Relaxed structures from a DFT study of gaseous SrO; name: strontium monoxide

They can include metastable forms and fragments. An ion may have rearranged or come apart. Learned potentials proposed many of the starting structures.

The neutral form of SrO (1 O and 1 Sr atoms, singlet), relaxed in ωB97X-D3(BJ):
2
pbc="F F F"
Sr 0.744 -0.249 -0.546
O -0.744 0.249 0.546

The cation of SrO (1 O and 1 Sr atoms, charge +1, doublet), relaxed in ωB97X-D3(BJ):
2
pbc="F F F"
Sr 0.83 -0.269 -0.61
O -0.83 0.269 0.61

The anion of SrO (1 O and 1 Sr atoms, charge -1, doublet), relaxed in ωB97X-D3(BJ):
2
pbc="F F F"
Sr 0.759 -0.236 -0.589
O -0.759 0.236 0.589
